Relaxed structures from a DFT study of a vacancy of Ga next to interstitial F in GaN (P63mc)

They can include metastable forms and reference structures, such as a clean host or a free molecule. Learned potentials proposed many of the starting structures, and made any amorphous part.

A periodic cell (FGa149N150, charge -2), relaxed in DD-r2SCAN (18.4% exact exchange):
300
Lattice="15.8551 0 0 -7.9275 13.7309 0 0 0 15.4707" pbc="T T T"
Ga -0.005 1.832 0.001
Ga 3.162 1.837 0.002
Ga 9.514 1.838 0.004
Ga 12.683 1.831 0.001
Ga 1.592 4.563 0
Ga 11.093 4.572 0.004
Ga 0.017 7.236 0.014
Ga 1.669 10.098 0.014
Ga 4.771 10.071 0
Ga 7.918 10.074 0.002
Ga 6.338 12.819 0.001
N -0.007 1.835 1.947
N 6.339 1.833 1.943
N 12.682 1.832 1.947
N -1.589 4.58 1.946
N 1.583 4.579 1.946
N 4.754 4.578 1.945
N 7.926 4.578 1.946
N -3.18 7.314 1.947
N 0.003 7.319 1.938
N 3.171 7.323 1.944
N 6.34 7.324 1.945
N 9.509 7.324 1.943
N -4.781 10.077 1.947
N 1.59 10.069 1.938
N 4.753 10.07 1.946
N -6.353 12.821 1.947
N -3.19 12.833 1.947
N 0.003 12.827 1.947
N 3.166 12.816 1.946
N 6.335 12.819 1.947
N 3.159 1.842 1.95
N 9.516 1.836 1.951
N 11.095 4.571 1.951
N 7.912 10.074 1.95
N -1.604 10.08 2.305
Ga 1.582 0.916 2.576
Ga 4.75 0.913 2.57
Ga 7.924 0.912 2.571
Ga 11.093 0.916 2.578
Ga 14.265 0.917 2.579
Ga -0.005 3.667 2.576
Ga 3.168 3.664 2.58
Ga 6.341 3.657 2.572
Ga 9.511 3.662 2.581
Ga 12.681 3.665 2.578
Ga -1.598 6.424 2.575
Ga 1.581 6.413 2.581
Ga 4.757 6.407 2.576
Ga 7.931 6.41 2.572
Ga 11.1 6.412 2.571
Ga -3.171 9.169 2.557
Ga -0.034 9.174 2.57
Ga 3.164 9.155 2.581
Ga 6.338 9.155 2.58
Ga 9.512 9.16 2.57
Ga -4.752 11.897 2.57
Ga -1.599 11.892 2.557
Ga 1.565 11.902 2.575
Ga 4.749 11.902 2.576
Ga 7.925 11.903 2.576
N 1.579 0.92 4.524
N 4.748 0.931 4.522
N 7.931 0.928 4.523
N 11.098 0.917 4.525
N 14.266 0.917 4.525
N -0.002 3.662 4.523
N 3.169 3.666 4.525
N 6.34 3.665 4.521
N 9.51 3.663 4.527
N 12.682 3.661 4.525
N -1.586 6.408 4.525
N 1.589 6.401 4.525
N 4.756 6.408 4.523
N 7.923 6.407 4.521
N 11.089 6.398 4.523
N 3.178 9.154 4.525
N 6.337 9.153 4.525
N 9.495 9.154 4.522
N -4.764 11.904 4.526
N 1.585 11.901 4.525
N 4.755 11.901 4.523
N 7.921 11.903 4.524
N -3.222 9.129 4.554
N 0.041 9.13 4.551
N -1.59 11.956 4.554
Ga -1.595 10.075 5.032
Ga -0.003 1.832 5.156
Ga 3.168 1.833 5.154
Ga 6.339 1.83 5.15
Ga 9.51 1.833 5.155
Ga 12.681 1.832 5.157
Ga -1.588 4.582 5.153
Ga 1.584 4.576 5.156
Ga 4.756 4.577 5.155
Ga 7.925 4.578 5.155
Ga 11.095 4.578 5.155
Ga -3.182 7.324 5.158
Ga 0.001 7.324 5.162
Ga 3.169 7.324 5.154
Ga 6.342 7.323 5.155
Ga 9.512 7.325 5.15
Ga -4.767 10.068 5.156
Ga 1.585 10.067 5.162
Ga 4.756 10.071 5.156
Ga 7.923 10.07 5.154
Ga -6.343 12.816 5.152
Ga -3.175 12.825 5.156
Ga -0.006 12.824 5.158
Ga 3.165 12.815 5.153
Ga 6.339 12.817 5.156
N -0.003 1.832 7.102
N 3.167 1.833 7.1
N 6.341 1.833 7.097
N 9.513 1.833 7.102
N 12.683 1.831 7.103
N -1.587 4.572 7.098
N 1.585 4.575 7.102
N 4.757 4.577 7.102
N 7.926 4.578 7.102
N 11.097 4.575 7.102
N -3.174 7.314 7.105
N 0.001 7.315 7.108
N 3.174 7.321 7.099
N 6.342 7.323 7.102
N 9.51 7.322 7.097
N -4.769 10.074 7.104
N -1.587 10.07 7.05
N 1.593 10.072 7.108
N 4.758 10.07 7.102
N 7.923 10.071 7.1
N -6.351 12.82 7.097
N -3.181 12.823 7.104
N 0.007 12.822 7.105
N 3.174 12.819 7.098
N 6.34 12.817 7.102
Ga 1.584 0.915 7.735
Ga 4.756 0.916 7.734
Ga 7.925 0.916 7.735
Ga 11.096 0.916 7.735
Ga 14.268 0.916 7.736
Ga -0.002 3.662 7.734
Ga 3.171 3.66 7.735
Ga 6.342 3.659 7.737
Ga 9.513 3.662 7.737
Ga 12.682 3.663 7.735
Ga -1.589 6.406 7.73
Ga 1.586 6.407 7.732
Ga 4.758 6.407 7.735
Ga 7.93 6.408 7.737
Ga 11.097 6.409 7.735
Ga -3.163 9.162 7.704
Ga -0.015 9.163 7.708
Ga 3.172 9.153 7.732
Ga 6.343 9.154 7.735
Ga 9.512 9.154 7.734
Ga -4.761 11.903 7.729
Ga -1.589 11.889 7.704
Ga 1.585 11.904 7.73
Ga 4.755 11.902 7.734
Ga 7.927 11.901 7.735
N 1.584 0.917 9.678
N 4.757 0.92 9.673
N 7.927 0.919 9.675
N 11.098 0.916 9.679
N 14.268 0.916 9.681
N -0.001 3.66 9.679
N 3.173 3.66 9.679
N 6.344 3.659 9.681
N 9.513 3.661 9.68
N 12.683 3.661 9.679
N -1.585 6.401 9.669
N 1.594 6.402 9.674
N 4.761 6.405 9.68
N 7.93 6.407 9.681
N 11.095 6.406 9.675
N 3.18 9.149 9.674
N -3.171 9.156 9.655
N 0 9.154 9.664
N 6.345 9.153 9.679
N 9.509 9.151 9.673
N -4.764 11.904 9.664
N -1.587 11.898 9.655
N 1.591 11.902 9.669
N 4.757 11.901 9.679
N 7.925 11.901 9.678
Ga 0.001 1.83 10.316
Ga 3.174 1.825 10.318
Ga 6.342 1.824 10.322
Ga 9.509 1.829 10.319
Ga 12.682 1.832 10.316
Ga -1.587 4.579 10.315
Ga 1.587 4.573 10.312
Ga 4.759 4.573 10.316
Ga 7.929 4.576 10.318
Ga 11.098 4.581 10.319
Ga -3.17 7.329 10.304
Ga 0 7.319 10.289
Ga 3.175 7.32 10.311
Ga 6.347 7.322 10.316
Ga 9.518 7.326 10.322
Ga -4.754 10.072 10.303
Ga -1.594 10.074 10.311
Ga 1.589 10.071 10.289
Ga 4.761 10.07 10.312
Ga 7.933 10.069 10.318
Ga -6.339 12.814 10.317
Ga -3.172 12.812 10.303
Ga -0.005 12.811 10.304
Ga 3.168 12.815 10.315
Ga 6.343 12.815 10.316
N -3.163 7.313 12.228
N 0.01 7.306 12.23
N -4.765 10.082 12.225
N 1.605 10.069 12.23
N -3.186 12.816 12.225
N 0.013 12.813 12.228
N -0.002 1.831 12.259
N 3.17 1.828 12.256
N 6.342 1.823 12.262
N 9.512 1.83 12.258
N 12.683 1.831 12.258
N -1.584 4.574 12.258
N 1.588 4.569 12.254
N 4.76 4.573 12.259
N 7.928 4.576 12.26
N 11.099 4.578 12.258
N 3.179 7.318 12.255
N 6.347 7.322 12.259
N 9.52 7.326 12.262
N -1.581 10.067 12.251
N 4.765 10.071 12.254
N 7.929 10.071 12.256
N -6.35 12.82 12.256
N 3.174 12.815 12.258
N 6.34 12.817 12.259
Ga 0.002 9.153 12.803
Ga 1.587 0.913 12.895
Ga 4.758 0.892 12.909
Ga 7.925 0.894 12.908
Ga 11.094 0.916 12.893
Ga 14.268 0.916 12.893
Ga -0.001 3.662 12.893
Ga 3.175 3.652 12.893
Ga 6.346 3.65 12.898
Ga 9.516 3.66 12.897
Ga 12.681 3.665 12.893
Ga -1.591 6.417 12.884
Ga 1.591 6.399 12.881
Ga 4.765 6.403 12.894
Ga 7.939 6.409 12.898
Ga 11.115 6.42 12.908
Ga -3.179 9.158 12.937
Ga 3.181 9.153 12.881
Ga 6.352 9.155 12.893
Ga 9.533 9.164 12.909
Ga -4.75 11.896 12.891
Ga -1.593 11.904 12.937
Ga 1.575 11.9 12.884
Ga 4.756 11.901 12.893
Ga 7.93 11.899 12.895
N 0.238 9.016 14.743
N 1.572 0.923 14.839
N 7.957 0.948 14.843
N 11.103 0.918 14.838
N 14.265 0.918 14.837
N 4.722 0.955 14.842
N -0.004 3.663 14.839
N 3.169 3.667 14.836
N 6.344 3.661 14.84
N 9.514 3.661 14.838
N 12.684 3.656 14.838
N -1.583 6.405 14.829
N 1.614 6.381 14.825
N 4.766 6.402 14.837
N 7.929 6.406 14.84
N 11.085 6.365 14.843
N -3.395 9.039 14.754
N 3.208 9.143 14.825
N 6.336 9.152 14.836
N 9.461 9.164 14.842
N -4.777 11.912 14.83
N 1.589 11.899 14.829
N 4.753 11.902 14.839
N 7.914 11.908 14.839
N -1.598 12.151 14.754
F -0.899 9.672 15.313
Ga 6.339 1.809 15.458
Ga -1.596 4.582 15.469
Ga 4.761 4.569 15.468
Ga 7.93 4.575 15.468
Ga 3.183 7.316 15.469
Ga 6.351 7.323 15.468
Ga 9.53 7.336 15.458
Ga -3.181 7.367 15.463
Ga -4.735 10.065 15.46
Ga -6.34 12.814 15.469
Ga -3.156 12.799 15.46
Ga -0.043 12.802 15.463
Ga 3.162 12.822 15.469

A periodic cell (FGa149N150, charge -1, net moment 1 μB), relaxed in r2SCAN:
300
Lattice="15.919 0 0 -7.9595 13.7863 0 0 0 15.5531" pbc="T T T"
Ga -0.005 1.838 0.002
Ga 3.179 1.843 0.004
Ga 9.551 1.845 0.004
Ga 12.733 1.838 0.002
Ga -1.595 4.59 0.001
Ga 1.603 4.575 0.002
Ga 4.781 4.59 -0.001
Ga 7.961 4.595 0
Ga 11.141 4.593 0.005
Ga -3.172 7.338 0.027
Ga 0.032 7.255 0.022
Ga 3.196 7.346 0
Ga 6.374 7.353 0
Ga 9.558 7.36 0
Ga 1.645 10.145 0.022
Ga 4.781 10.111 0
Ga 7.949 10.116 0.004
Ga -4.803 10.152 0.027
Ga -6.371 12.876 0.002
Ga 3.173 12.873 0
Ga 6.361 12.87 0.001
N -0.006 1.841 1.955
N 3.174 1.846 1.958
N 6.364 1.841 1.951
N 9.553 1.844 1.958
N 12.733 1.84 1.955
N -1.594 4.599 1.955
N 1.59 4.596 1.955
N 4.774 4.597 1.953
N 7.959 4.598 1.954
N 11.141 4.595 1.957
N -3.189 7.347 1.964
N 0.004 7.347 1.951
N 3.184 7.352 1.953
N 6.367 7.354 1.954
N 9.549 7.355 1.955
N -4.796 10.118 1.965
N 1.588 10.11 1.953
N 4.77 10.11 1.953
N 7.949 10.113 1.957
N -6.376 12.872 1.957
N -3.2 12.881 1.958
N -0.002 12.875 1.956
N 3.178 12.868 1.954
N 6.361 12.869 1.955
N -1.615 10.113 2.219
Ga 1.589 0.921 2.593
Ga 4.772 0.918 2.588
Ga 7.955 0.915 2.586
Ga 11.138 0.919 2.592
Ga 14.323 0.92 2.593
Ga -0.003 3.679 2.593
Ga 3.183 3.677 2.595
Ga 6.367 3.673 2.588
Ga 9.549 3.677 2.595
Ga 12.733 3.679 2.594
Ga -1.596 6.443 2.601
Ga 1.592 6.435 2.599
Ga 4.776 6.433 2.592
Ga 7.96 6.435 2.592
Ga 11.142 6.436 2.596
Ga -3.178 9.208 2.595
Ga -0.041 9.21 2.585
Ga 3.175 9.192 2.595
Ga 6.362 9.192 2.594
Ga 9.546 9.195 2.597
Ga -1.604 11.93 2.571
Ga 4.767 11.949 2.591
Ga -4.772 11.955 2.597
Ga 1.572 11.952 2.592
Ga 7.956 11.951 2.593
N 1.587 0.922 4.547
N 4.769 0.929 4.546
N 7.961 0.928 4.545
N 11.142 0.92 4.546
N 14.324 0.92 4.547
N -0.002 3.676 4.546
N 3.183 3.679 4.548
N 6.366 3.679 4.544
N 9.549 3.678 4.548
N 12.733 3.676 4.547
N 1.594 6.428 4.549
N 4.776 6.434 4.545
N 7.957 6.434 4.546
N 11.136 6.427 4.55
N 3.187 9.191 4.546
N 6.363 9.191 4.547
N 1.59 11.948 4.548
N 4.773 11.949 4.545
N 7.954 11.95 4.547
N -1.593 6.434 4.553
N -3.224 9.172 4.58
N 0.026 9.173 4.569
N 9.538 9.191 4.55
N -4.782 11.951 4.554
N -1.596 11.985 4.569
Ga -1.599 10.114 5.111
Ga -0.003 1.839 5.185
Ga 3.182 1.84 5.183
Ga 6.366 1.838 5.18
Ga 9.548 1.839 5.183
Ga 12.732 1.838 5.185
Ga -1.594 4.597 5.184
Ga 1.591 4.594 5.185
Ga 4.776 4.595 5.184
Ga 7.957 4.596 5.184
Ga 11.14 4.595 5.186
Ga -3.193 7.353 5.193
Ga 0.002 7.355 5.191
Ga 3.183 7.353 5.182
Ga 6.367 7.353 5.184
Ga 9.549 7.354 5.184
Ga -4.785 10.11 5.192
Ga 1.589 10.108 5.187
Ga 4.774 10.111 5.183
Ga 7.954 10.112 5.185
Ga -6.37 12.868 5.184
Ga -3.185 12.874 5.186
Ga -0.008 12.873 5.184
Ga 3.178 12.867 5.181
Ga 6.364 12.868 5.184
N -0.003 1.838 7.138
N 3.181 1.839 7.137
N 6.367 1.84 7.135
N 9.552 1.84 7.137
N 12.734 1.838 7.139
N -1.593 4.591 7.137
N 1.592 4.592 7.138
N 4.776 4.595 7.138
N 7.959 4.596 7.139
N 11.142 4.594 7.14
N -3.186 7.345 7.147
N 0.001 7.345 7.146
N 3.186 7.351 7.135
N 6.368 7.353 7.138
N 9.549 7.352 7.139
N -4.785 10.113 7.147
N -1.593 10.11 7.109
N 1.597 10.112 7.143
N 4.777 10.111 7.137
N 7.956 10.111 7.139
N -6.375 12.87 7.137
N -3.192 12.872 7.142
N 0.004 12.872 7.14
N 3.186 12.87 7.134
N 6.365 12.868 7.138
Ga 1.591 0.919 7.776
Ga 4.775 0.92 7.775
Ga 7.958 0.92 7.775
Ga 11.141 0.919 7.776
Ga 14.325 0.919 7.777
Ga -0.001 3.675 7.776
Ga 3.185 3.674 7.776
Ga 6.368 3.674 7.778
Ga 9.55 3.675 7.778
Ga 12.733 3.676 7.777
Ga -1.594 6.429 7.772
Ga 1.595 6.431 7.772
Ga 4.777 6.432 7.776
Ga 7.96 6.433 7.778
Ga 11.141 6.433 7.778
Ga -3.179 9.196 7.758
Ga -0.009 9.196 7.757
Ga 3.185 9.19 7.772
Ga 6.367 9.191 7.777
Ga 9.549 9.191 7.778
Ga -1.594 11.942 7.756
Ga 4.774 11.949 7.775
Ga 7.958 11.949 7.777
Ga -4.78 11.952 7.773
Ga 1.592 11.952 7.77
N 1.591 0.92 9.729
N 4.777 0.922 9.725
N 7.959 0.922 9.725
N 11.143 0.92 9.729
N 14.326 0.919 9.73
N 0 3.675 9.729
N 3.187 3.674 9.728
N 6.369 3.674 9.731
N 9.552 3.676 9.731
N 12.735 3.675 9.73
N -1.593 6.426 9.722
N 1.601 6.427 9.723
N 4.78 6.431 9.729
N 7.961 6.433 9.732
N 11.141 6.432 9.73
N -3.183 9.192 9.719
N 0.002 9.189 9.721
N 3.193 9.186 9.723
N 6.37 9.19 9.73
N 9.548 9.188 9.729
N -1.592 11.947 9.714
N 4.776 11.948 9.729
N 7.957 11.948 9.73
N -4.782 11.951 9.721
N 1.597 11.951 9.718
Ga 0.003 7.343 10.341
Ga 1.601 10.114 10.342
Ga 0 1.837 10.369
Ga 3.187 1.834 10.371
Ga 6.368 1.833 10.374
Ga 9.548 1.836 10.372
Ga 12.733 1.838 10.37
Ga -1.592 4.593 10.369
Ga 1.595 4.589 10.365
Ga 4.778 4.592 10.37
Ga 7.96 4.594 10.371
Ga 11.142 4.596 10.371
Ga 3.189 7.35 10.365
Ga -3.182 7.353 10.356
Ga 6.371 7.352 10.37
Ga 9.553 7.354 10.373
Ga -4.777 10.114 10.356
Ga -1.593 10.116 10.359
Ga 4.779 10.11 10.367
Ga 7.961 10.111 10.371
Ga -6.367 12.867 10.371
Ga -3.185 12.866 10.36
Ga -0.001 12.866 10.36
Ga 3.182 12.868 10.369
Ga 6.367 12.867 10.37
N -0.002 1.837 12.322
N 3.184 1.835 12.32
N 6.368 1.832 12.324
N 9.551 1.838 12.321
N 12.734 1.839 12.322
N -1.591 4.593 12.322
N 1.596 4.585 12.317
N 4.779 4.592 12.322
N 7.961 4.595 12.324
N 11.145 4.597 12.323
N -3.177 7.348 12.304
N 0.01 7.33 12.291
N 3.19 7.349 12.318
N 6.372 7.352 12.323
N 9.557 7.356 12.326
N -4.779 10.118 12.301
N -1.581 10.108 12.321
N 1.613 10.113 12.292
N 4.782 10.111 12.319
N 7.961 10.112 12.322
N -6.373 12.869 12.322
N -3.196 12.866 12.295
N 0.011 12.866 12.296
N 3.186 12.868 12.321
N 6.366 12.868 12.323
Ga -1.59 6.436 12.95
Ga 1.601 6.421 12.949
Ga -3.177 9.201 12.934
Ga 0.02 9.181 12.858
Ga 1.593 0.919 12.962
Ga 4.777 0.903 12.974
Ga 7.958 0.904 12.973
Ga 11.14 0.919 12.961
Ga 14.325 0.919 12.961
Ga 0.001 3.674 12.96
Ga 3.189 3.667 12.961
Ga 6.371 3.667 12.965
Ga 9.553 3.674 12.963
Ga 12.734 3.676 12.961
Ga 4.782 6.429 12.961
Ga 7.966 6.433 12.964
Ga 11.153 6.438 12.965
Ga 3.192 9.19 12.952
Ga 6.373 9.191 12.961
Ga 9.561 9.198 12.965
Ga 4.774 11.949 12.962
Ga -4.771 11.952 12.959
Ga -1.595 11.963 13
Ga 1.584 11.95 12.953
Ga 7.96 11.95 12.964
N 0.213 9.042 14.811
N -3.449 9.059 14.819
N -1.61 12.157 14.842
N 1.582 0.927 14.915
N 7.982 0.945 14.919
N 11.146 0.923 14.914
N 14.323 0.921 14.914
N 4.748 0.952 14.918
N -0.001 3.677 14.915
N 3.187 3.678 14.912
N 6.371 3.678 14.916
N 9.556 3.683 14.915
N 12.735 3.676 14.915
N -1.584 6.434 14.908
N 1.624 6.401 14.902
N 4.785 6.431 14.914
N 7.964 6.436 14.916
N 11.142 6.421 14.917
N 3.197 9.184 14.907
N 6.365 9.19 14.913
N 9.528 9.198 14.917
N 4.77 11.949 14.915
N -4.792 11.965 14.911
N 1.588 11.951 14.907
N 7.951 11.954 14.917
F -1.056 9.601 15.29
Ga 6.366 1.824 15.544
Ga -0.044 12.851 15.55
Ga -3.166 12.861 15.55

A periodic cell (FGa149N150, charge -2), relaxed in r2SCAN:
300
Lattice="15.919 0 0 -7.9595 13.7863 0 0 0 15.5531" pbc="T T T"
Ga -0.005 1.839 0.001
Ga 3.175 1.844 0.003
Ga 9.552 1.845 0.004
Ga 12.734 1.839 0.002
Ga -1.602 4.6 -0.001
Ga 1.598 4.581 0
Ga 11.137 4.591 0.004
Ga 0.017 7.264 0.015
Ga 1.677 10.139 0.015
Ga 4.791 10.111 0
Ga 7.95 10.114 0.003
Ga -6.365 12.865 -0.001
Ga 3.174 12.873 -0.001
Ga 6.364 12.871 0.001
N 0.002 7.349 1.948
N 1.596 10.11 1.948
N -0.007 1.842 1.956
N 3.172 1.849 1.959
N 6.364 1.84 1.952
N 9.554 1.844 1.96
N 12.733 1.839 1.956
N -1.595 4.599 1.955
N 1.589 4.598 1.955
N 4.773 4.596 1.954
N 7.958 4.596 1.955
N 11.14 4.59 1.96
N -3.193 7.345 1.956
N 3.184 7.352 1.953
N 6.365 7.354 1.954
N 9.548 7.354 1.952
N -4.8 10.117 1.956
N 4.772 10.111 1.955
N 7.944 10.115 1.959
N -6.378 12.873 1.956
N -3.202 12.884 1.956
N 0.002 12.878 1.956
N 3.179 12.868 1.955
N 6.36 12.871 1.956
N -1.612 10.121 2.307
Ga 1.588 0.92 2.591
Ga 4.769 0.916 2.584
Ga 7.956 0.915 2.586
Ga 11.138 0.919 2.592
Ga 14.323 0.921 2.593
Ga -0.006 3.681 2.591
Ga 3.18 3.679 2.594
Ga 6.367 3.672 2.587
Ga 9.55 3.677 2.595
Ga 12.732 3.68 2.592
Ga 1.587 6.439 2.595
Ga 4.776 6.433 2.591
Ga 7.963 6.436 2.587
Ga 11.145 6.439 2.586
Ga -1.605 6.45 2.59
Ga -3.184 9.206 2.572
Ga -0.037 9.212 2.582
Ga 3.177 9.192 2.595
Ga 6.364 9.192 2.594
Ga 9.55 9.197 2.584
Ga -4.771 11.945 2.585
Ga -1.605 11.94 2.572
Ga 4.768 11.95 2.591
Ga 1.571 11.95 2.59
Ga 7.957 11.951 2.591
N 1.586 0.923 4.547
N 4.767 0.934 4.545
N 7.962 0.931 4.546
N 11.143 0.921 4.548
N 14.324 0.921 4.548
N -0.002 3.677 4.546
N 3.181 3.681 4.548
N 6.366 3.68 4.544
N 9.548 3.678 4.55
N 12.733 3.676 4.548
N -1.593 6.434 4.548
N 1.595 6.427 4.547
N 4.775 6.434 4.546
N 7.955 6.433 4.544
N 11.134 6.425 4.546
N 3.19 9.191 4.547
N 6.362 9.19 4.548
N 9.534 9.191 4.545
N 1.59 11.948 4.548
N 4.774 11.95 4.546
N -4.783 11.952 4.549
N 7.953 11.951 4.547
N -3.234 9.166 4.576
N 0.039 9.168 4.571
N -1.596 12.004 4.576
Ga -1.601 10.115 5.065
Ga -0.003 1.84 5.184
Ga 3.181 1.841 5.182
Ga 6.365 1.838 5.179
Ga 9.548 1.841 5.184
Ga 12.732 1.84 5.185
Ga -1.595 4.601 5.181
Ga 1.59 4.595 5.184
Ga 4.775 4.595 5.183
Ga 7.957 4.597 5.183
Ga 11.139 4.597 5.184
Ga -3.195 7.354 5.187
Ga 0.001 7.354 5.19
Ga 3.182 7.353 5.182
Ga 6.367 7.353 5.183
Ga 9.55 7.355 5.179
Ga -4.786 10.108 5.185
Ga 1.591 10.107 5.19
Ga 4.775 10.111 5.184
Ga 7.956 10.111 5.182
Ga -6.368 12.867 5.18
Ga -3.188 12.877 5.185
Ga -0.007 12.876 5.187
Ga 3.178 12.867 5.181
Ga 6.365 12.868 5.184
N -0.003 1.839 7.138
N 3.18 1.841 7.137
N 6.366 1.841 7.134
N 9.552 1.84 7.138
N 12.734 1.839 7.139
N -1.593 4.591 7.135
N 1.591 4.593 7.138
N 4.776 4.595 7.138
N 7.958 4.596 7.139
N 11.141 4.594 7.138
N -3.187 7.344 7.143
N 0.001 7.345 7.145
N 3.186 7.351 7.136
N 6.368 7.352 7.138
N 9.548 7.352 7.134
N -4.788 10.115 7.142
N -1.593 10.11 7.088
N 1.599 10.113 7.145
N 4.777 10.111 7.138
N 7.955 10.112 7.137
N -6.376 12.872 7.134
N -3.194 12.875 7.142
N 0.006 12.874 7.143
N 3.187 12.87 7.135
N 6.365 12.869 7.138
Ga -3.176 9.199 7.748
Ga -1.595 11.937 7.748
Ga 1.591 0.919 7.777
Ga 4.775 0.919 7.776
Ga 7.957 0.919 7.777
Ga 11.141 0.92 7.777
Ga 14.325 0.92 7.778
Ga -0.003 3.677 7.776
Ga 3.183 3.675 7.777
Ga 6.368 3.674 7.779
Ga 9.551 3.676 7.779
Ga 12.733 3.678 7.777
Ga -1.595 6.431 7.772
Ga 1.592 6.433 7.774
Ga 4.777 6.433 7.777
Ga 7.962 6.434 7.779
Ga 11.142 6.435 7.777
Ga -0.015 9.2 7.751
Ga 3.184 9.191 7.774
Ga 6.369 9.192 7.777
Ga 9.551 9.191 7.776
Ga 4.774 11.95 7.776
Ga 7.959 11.949 7.777
Ga -4.781 11.951 7.772
Ga 1.592 11.952 7.772
N 1.59 0.92 9.729
N 4.776 0.924 9.724
N 7.959 0.922 9.726
N 11.143 0.92 9.73
N 14.326 0.92 9.731
N -0.001 3.675 9.729
N 3.186 3.674 9.729
N 6.369 3.674 9.732
N 9.552 3.676 9.731
N 12.734 3.676 9.73
N -1.591 6.427 9.719
N 1.6 6.428 9.725
N 4.78 6.431 9.73
N 7.962 6.433 9.732
N 11.14 6.432 9.726
N -3.183 9.193 9.707
N -0.001 9.191 9.715
N 3.193 9.186 9.725
N 6.37 9.19 9.729
N 9.547 9.188 9.724
N -1.594 11.946 9.707
N 4.776 11.949 9.729
N 7.957 11.949 9.729
N -4.783 11.952 9.716
N 1.598 11.951 9.719
Ga 0 7.348 10.345
Ga 1.596 10.112 10.345
Ga 0.001 1.838 10.371
Ga 3.187 1.833 10.373
Ga 6.367 1.832 10.378
Ga 9.547 1.836 10.375
Ga 12.733 1.839 10.371
Ga -1.593 4.597 10.371
Ga 1.594 4.591 10.367
Ga 4.778 4.591 10.372
Ga 7.961 4.594 10.374
Ga 11.143 4.6 10.374
Ga -3.183 7.359 10.361
Ga 3.188 7.35 10.366
Ga 6.372 7.352 10.372
Ga 9.556 7.356 10.378
Ga -4.774 10.113 10.36
Ga -1.6 10.114 10.369
Ga 4.78 10.11 10.367
Ga 7.965 10.109 10.373
Ga -6.365 12.866 10.373
Ga -3.185 12.863 10.36
Ga -0.005 12.863 10.361
Ga 3.181 12.867 10.371
Ga 6.368 12.866 10.371
N -0.002 1.839 12.323
N 3.183 1.835 12.321
N 6.368 1.83 12.326
N 9.55 1.837 12.322
N 12.734 1.838 12.322
N -1.59 4.592 12.322
N 1.595 4.587 12.318
N 4.779 4.591 12.323
N 7.96 4.595 12.325
N 11.143 4.596 12.322
N -3.175 7.343 12.294
N 0.01 7.335 12.294
N 3.192 7.348 12.319
N 6.373 7.351 12.323
N 9.558 7.356 12.326
N -4.783 10.123 12.29
N -1.589 10.108 12.317
N 1.612 10.11 12.294
N 4.784 10.111 12.318
N 7.961 10.111 12.321
N -6.375 12.871 12.321
N -3.199 12.867 12.29
N 0.012 12.864 12.294
N 3.187 12.867 12.322
N 6.366 12.868 12.323
Ga 0.001 9.19 12.873
Ga 1.593 0.917 12.965
Ga 4.777 0.896 12.979
Ga 7.957 0.898 12.978
Ga 11.139 0.919 12.962
Ga 14.326 0.92 12.962
Ga -0.002 3.676 12.963
Ga 3.187 3.667 12.963
Ga 6.372 3.665 12.967
Ga 9.554 3.674 12.966
Ga 12.732 3.68 12.962
Ga -1.597 6.442 12.953
Ga 1.597 6.425 12.951
Ga 4.784 6.429 12.963
Ga 7.971 6.435 12.967
Ga 11.16 6.445 12.978
Ga -3.192 9.195 13.008
Ga 3.193 9.19 12.951
Ga 6.377 9.192 12.963
Ga 9.571 9.201 12.979
Ga -4.77 11.944 12.961
Ga 1.581 11.948 12.953
Ga 4.775 11.949 12.963
Ga 7.962 11.948 12.965
Ga -1.6 11.953 13.008
N 0.249 9.047 14.817
N -3.403 9.079 14.835
N -1.605 12.193 14.835
N 1.579 0.926 14.917
N 7.989 0.95 14.921
N 11.148 0.922 14.915
N 14.323 0.921 14.915
N 4.741 0.957 14.92
N -0.004 3.678 14.916
N 3.182 3.682 14.913
N 6.37 3.675 14.917
N 9.553 3.675 14.916
N 12.734 3.671 14.915
N -1.591 6.431 14.907
N 1.621 6.405 14.903
N 4.785 6.428 14.915
N 7.962 6.432 14.917
N 11.131 6.392 14.921
N 3.223 9.179 14.903
N 6.362 9.189 14.913
N 9.501 9.201 14.92
N 1.594 11.948 14.907
N -4.795 11.959 14.909
N 4.772 11.95 14.916
N 7.947 11.955 14.917
F -0.907 9.714 15.404
Ga 6.365 1.816 15.541
Ga -3.193 7.399 15.547
Ga 9.569 7.365 15.541
Ga -4.753 10.105 15.543
Ga -3.168 12.849 15.543
Ga -0.044 12.851 15.547
Ga 4.78 4.588 15.551
Ga 7.962 4.594 15.551
Ga 3.196 7.345 15.551
Ga 6.376 7.352 15.551
